Relaxed surfaces of Ac2TePb (R-3m)

Miller indices refer to the conventional cell with roughly a = 4.8 Å, c = 23.5 Å. A slab's termination, or an adsorbate's site, needn't be the most stable one. Unless it was free, the lattice is the bulk crystal's, which may come from another functional.

A (10-14) slab (6 Ac, 3 Pb and 3 Te atoms), relaxed in RPBE:
12
Lattice="4.8981 0 0 0 9.7502 0 0 0 22.8265" pbc="T T F"
Pb 2.449 7.253 7.825
Te 2.449 2.443 7.998
Ac 0 4.951 8.076
Ac 0 9.643 8.107
Ac 2.449 7.409 11.327
Pb 0 0 11.413
Te 0 4.875 11.413
Ac 2.449 2.341 11.5
Ac 0 0.107 14.719
Ac 0 4.799 14.75
Te 2.449 7.307 14.828
Pb 2.449 2.497 15.001

A (10-14) slab with H added as an adsorbate (12 Ac, 1 H, 6 Pb and 6 Te atoms), relaxed in RPBE with the first 16 atoms held:
25
Lattice="-9.7962 0 0 -4.8981 -9.7502 0 0 0 22.8265" pbc="T T F"
Pb -7.347 -2.497 6.575
Pb -2.449 -2.497 6.575
Te -12.245 -7.307 6.748
Te -7.347 -7.307 6.748
Ac -9.796 -4.799 6.826
Ac -4.898 -4.799 6.826
Ac -9.796 -0.107 6.857
Ac -4.898 -0.107 6.857
Ac -7.347 -2.341 10.077
Ac -2.449 -2.341 10.077
Ac -12.245 -7.409 10.25
Ac -7.347 -7.409 10.25
Te -9.796 -4.875 10.163
Te -4.898 -4.875 10.163
Pb -4.898 0 10.163
Pb 0 0 10.163
Ac -4.906 -9.6 13.466
Ac -4.904 -5.027 13.486
Ac -9.747 -4.851 13.486
Ac -4.847 -0.013 13.465
Te -7.313 -2.46 13.596
Te -2.431 -2.471 13.604
Pb -12.079 -7.275 13.841
Pb -7.42 -7.268 13.777
H -4.332 -7.289 14.362

A (10-14) slab with H added as an adsorbate (12 Ac, 1 H, 6 Pb and 6 Te atoms), relaxed in RPBE with the first 16 atoms held:
25
Lattice="-9.7962 0 0 -4.8981 -9.7502 0 0 0 22.8265" pbc="T T F"
Pb -7.347 -2.497 6.575
Pb -2.449 -2.497 6.575
Te -12.245 -7.307 6.748
Te -7.347 -7.307 6.748
Ac -9.796 -4.799 6.826
Ac -4.898 -4.799 6.826
Ac -9.796 -0.107 6.857
Ac -4.898 -0.107 6.857
Ac -7.347 -2.341 10.077
Ac -2.449 -2.341 10.077
Ac -12.245 -7.409 10.25
Ac -7.347 -7.409 10.25
Te -9.796 -4.875 10.163
Te -4.898 -4.875 10.163
Pb -4.898 0 10.163
Pb 0 0 10.163
H -12.245 -6.017 12.554
Ac -9.735 -9.71 13.439
Ac -4.959 -9.71 13.439
Ac -9.819 -4.99 13.462
Ac -4.875 -4.99 13.462
Te -7.347 -2.491 13.608
Te -2.449 -2.476 13.614
Pb -7.347 -7.273 13.753
Pb -12.245 -7.323 14.188

A (10-14) slab with CO added as an adsorbate (12 Ac, 1 C, 1 O, 6 Pb and 6 Te atoms), relaxed in RPBE with the first 16 atoms held:
26
Lattice="-9.7962 0 0 -4.8981 -9.7502 0 0 0 22.8265" pbc="T T F"
Pb -7.347 -2.497 6.575
Pb -2.449 -2.497 6.575
Te -12.245 -7.307 6.748
Te -7.347 -7.307 6.748
Ac -9.796 -4.799 6.826
Ac -4.898 -4.799 6.826
Ac -9.796 -0.107 6.857
Ac -4.898 -0.107 6.857
Ac -7.347 -2.341 10.077
Ac -2.449 -2.341 10.077
Ac -12.245 -7.409 10.25
Ac -7.347 -7.409 10.25
Te -9.796 -4.875 10.163
Te -4.898 -4.875 10.163
Pb -4.898 0 10.163
Pb 0 0 10.163
Ac -9.738 -9.707 13.461
Ac -4.934 -9.686 13.458
Te -2.441 -2.401 13.46
Te -7.354 -2.485 13.594
Pb -12.243 -7.4 13.684
Ac -9.777 -4.972 13.673
Ac -4.805 -5.008 13.666
Pb -7.358 -7.3 13.778
C -2.675 -5.225 15.297
O -11.451 -4.96 15.891

A (10-14) slab with CO added as an adsorbate (12 Ac, 1 C, 1 O, 6 Pb and 6 Te atoms), relaxed in RPBE with the first 16 atoms held:
26
Lattice="-9.7962 0 0 -4.8981 -9.7502 0 0 0 22.8265" pbc="T T F"
Pb -7.347 -2.497 6.575
Pb -2.449 -2.497 6.575
Te -12.245 -7.307 6.748
Te -7.347 -7.307 6.748
Ac -9.796 -4.799 6.826
Ac -4.898 -4.799 6.826
Ac -9.796 -0.107 6.857
Ac -4.898 -0.107 6.857
Ac -7.347 -2.341 10.077
Ac -2.449 -2.341 10.077
Ac -12.245 -7.409 10.25
Ac -7.347 -7.409 10.25
Te -9.796 -4.875 10.163
Te -4.898 -4.875 10.163
Pb -4.898 0 10.163
Pb 0 0 10.163
Ac -9.794 -9.682 13.475
Ac -4.898 -9.671 13.461
Ac -9.794 -4.96 13.504
Ac -4.896 -4.982 13.595
Te -7.361 -2.456 13.574
Te -2.433 -2.457 13.575
Pb -12.233 -7.287 13.762
Pb -7.355 -7.286 13.763
C -4.848 -6.109 16.109
O -4.831 -6.567 17.173

A (10-14) slab with CO added as an adsorbate (12 Ac, 1 C, 1 O, 6 Pb and 6 Te atoms), relaxed in RPBE with the first 16 atoms held:
26
Lattice="-9.7962 0 0 -4.8981 -9.7502 0 0 0 22.8265" pbc="T T F"
Pb -7.347 -2.497 6.575
Pb -2.449 -2.497 6.575
Te -12.245 -7.307 6.748
Te -7.347 -7.307 6.748
Ac -9.796 -4.799 6.826
Ac -4.898 -4.799 6.826
Ac -9.796 -0.107 6.857
Ac -4.898 -0.107 6.857
Ac -7.347 -2.341 10.077
Ac -2.449 -2.341 10.077
Ac -12.245 -7.409 10.25
Ac -7.347 -7.409 10.25
Te -9.796 -4.875 10.163
Te -4.898 -4.875 10.163
Pb -4.898 0 10.163
Pb 0 0 10.163
Ac -9.795 -9.653 13.468
Ac -9.795 -4.94 13.496
Ac -4.899 -4.945 13.492
Ac -4.899 -9.646 13.55
Te -7.335 -2.458 13.574
Te -2.461 -2.46 13.574
Pb -12.229 -7.244 13.754
Pb -7.363 -7.245 13.754
C -4.907 -8.279 15.952
O -4.89 -7.808 17.013
